Relaxed structures from a DFT study of RuSi (Pm-3m); in tension along [100]

They can include metastable forms, forms that only their symmetry keeps from distorting, and reference structures, such as a clean host or a free molecule. Many lattices were held, and may come from another functional.

The crystal (RuSi), relaxed in r2SCAN with its tensile strain held at 1% and its other strains free:
{"group": "P4/mmm", "cell": {"a": 2.907, "c": 2.942}, "sites": [["Ru", "1a", 0, 0, 0], ["Si", "1d", 0.5, 0.5, 0.5]]}

The crystal (RuSi), relaxed in r2SCAN with its tensile strain held at 2.5% and its other strains free:
{"group": "P4/mmm", "cell": {"a": 2.898, "c": 2.986}, "sites": [["Ru", "1a", 0, 0, 0], ["Si", "1d", 0.5, 0.5, 0.5]]}

The crystal (RuSi), relaxed in r2SCAN with its tensile strain held at 5% and its other strains free:
{"group": "P4/mmm", "cell": {"a": 2.884, "c": 3.059}, "sites": [["Ru", "1a", 0, 0, 0], ["Si", "1d", 0.5, 0.5, 0.5]]}

The crystal (RuSi), relaxed in r2SCAN with its tensile strain held at 7.5% and its other strains free:
{"group": "P4/mmm", "cell": {"a": 2.867, "c": 3.132}, "sites": [["Ru", "1a", 0, 0, 0], ["Si", "1d", 0.5, 0.5, 0.5]]}

The crystal (RuSi), relaxed in r2SCAN with its tensile strain held at 10% and its other strains free:
{"group": "P4/mmm", "cell": {"a": 2.845, "c": 3.204}, "sites": [["Ru", "1a", 0, 0, 0], ["Si", "1d", 0.5, 0.5, 0.5]]}

The crystal (RuSi), relaxed in r2SCAN with its tensile strain held at 12.5% and its other strains free:
{"group": "P4/mmm", "cell": {"a": 2.819, "c": 3.277}, "sites": [["Ru", "1a", 0, 0, 0], ["Si", "1d", 0.5, 0.5, 0.5]]}

The crystal (RuSi), relaxed in r2SCAN with its tensile strain held at 15% and its other strains free:
{"group": "P4/mmm", "cell": {"a": 2.79, "c": 3.35}, "sites": [["Ru", "1a", 0, 0, 0], ["Si", "1d", 0.5, 0.5, 0.5]]}

The crystal (RuSi), relaxed in r2SCAN with its tensile strain held at 8.75% and its other strains free:
{"group": "P4/mmm", "cell": {"a": 2.856, "c": 3.168}, "sites": [["Ru", "1a", 0, 0, 0], ["Si", "1d", 0.5, 0.5, 0.5]]}

The crystal (RuSi), relaxed in r2SCAN with its tensile strain held at 10.92% and its other strains free:
{"group": "P4/mmm", "cell": {"a": 2.835, "c": 3.231}, "sites": [["Ru", "1a", 0, 0, 0], ["Si", "1d", 0.5, 0.5, 0.5]]}

The crystal (RuSi), relaxed in PBEsol with its tensile strain held at 1% and its other strains free:
{"group": "P4/mmm", "cell": {"a": 2.905, "c": 2.94}, "sites": [["Ru", "1a", 0, 0, 0], ["Si", "1d", 0.5, 0.5, 0.5]]}

The crystal (RuSi), relaxed in PBEsol with its tensile strain held at 2.5% and its other strains free:
{"group": "P4/mmm", "cell": {"a": 2.895, "c": 2.984}, "sites": [["Ru", "1a", 0, 0, 0], ["Si", "1d", 0.5, 0.5, 0.5]]}

The crystal (RuSi), relaxed in PBEsol with its tensile strain held at 5% and its other strains free:
{"group": "P4/mmm", "cell": {"a": 2.882, "c": 3.057}, "sites": [["Ru", "1a", 0, 0, 0], ["Si", "1d", 0.5, 0.5, 0.5]]}

The crystal (RuSi), relaxed in PBEsol with its tensile strain held at 7.5% and its other strains free:
{"group": "P4/mmm", "cell": {"a": 2.864, "c": 3.129}, "sites": [["Ru", "1a", 0, 0, 0], ["Si", "1d", 0.5, 0.5, 0.5]]}

The crystal (RuSi), relaxed in PBEsol with its tensile strain held at 8.75% and its other strains free:
{"group": "P4/mmm", "cell": {"a": 2.852, "c": 3.166}, "sites": [["Ru", "1a", 0, 0, 0], ["Si", "1d", 0.5, 0.5, 0.5]]}

The crystal (RuSi), relaxed in PBEsol with its tensile strain held at 12.5% and its other strains free:
{"group": "P4/mmm", "cell": {"a": 2.811, "c": 3.275}, "sites": [["Ru", "1a", 0, 0, 0], ["Si", "1d", 0.5, 0.5, 0.5]]}

The crystal (RuSi), relaxed in PBEsol with its tensile strain held at 10% and its other strains free:
{"group": "P4/mmm", "cell": {"a": 2.839, "c": 3.202}, "sites": [["Ru", "1a", 0, 0, 0], ["Si", "1d", 0.5, 0.5, 0.5]]}

The crystal (RuSi), relaxed in RPBE with its tensile strain held at 1% and its other strains free:
{"group": "P4/mmm", "cell": {"a": 2.942, "c": 2.978}, "sites": [["Ru", "1a", 0, 0, 0], ["Si", "1d", 0.5, 0.5, 0.5]]}

The crystal (RuSi), relaxed in RPBE with its tensile strain held at 2.5% and its other strains free:
{"group": "P4/mmm", "cell": {"a": 2.933, "c": 3.022}, "sites": [["Ru", "1a", 0, 0, 0], ["Si", "1d", 0.5, 0.5, 0.5]]}

The crystal (RuSi), relaxed in RPBE with its tensile strain held at 5% and its other strains free:
{"group": "P4/mmm", "cell": {"a": 2.919, "c": 3.096}, "sites": [["Ru", "1a", 0, 0, 0], ["Si", "1d", 0.5, 0.5, 0.5]]}

The crystal (RuSi), relaxed in RPBE with its tensile strain held at 7.5% and its other strains free:
{"group": "P4/mmm", "cell": {"a": 2.903, "c": 3.17}, "sites": [["Ru", "1a", 0, 0, 0], ["Si", "1d", 0.5, 0.5, 0.5]]}

The crystal (RuSi), relaxed in RPBE with its tensile strain held at 8.75% and its other strains free:
{"group": "P4/mmm", "cell": {"a": 2.891, "c": 3.206}, "sites": [["Ru", "1a", 0, 0, 0], ["Si", "1d", 0.5, 0.5, 0.5]]}

The crystal (RuSi), relaxed in RPBE with its tensile strain held at 12.5% and its other strains free:
{"group": "P4/mmm", "cell": {"a": 2.85, "c": 3.317}, "sites": [["Ru", "1a", 0, 0, 0], ["Si", "1d", 0.5, 0.5, 0.5]]}

The crystal (RuSi), relaxed in RPBE with its tensile strain held at 10% and its other strains free:
{"group": "P4/mmm", "cell": {"a": 2.878, "c": 3.243}, "sites": [["Ru", "1a", 0, 0, 0], ["Si", "1d", 0.5, 0.5, 0.5]]}
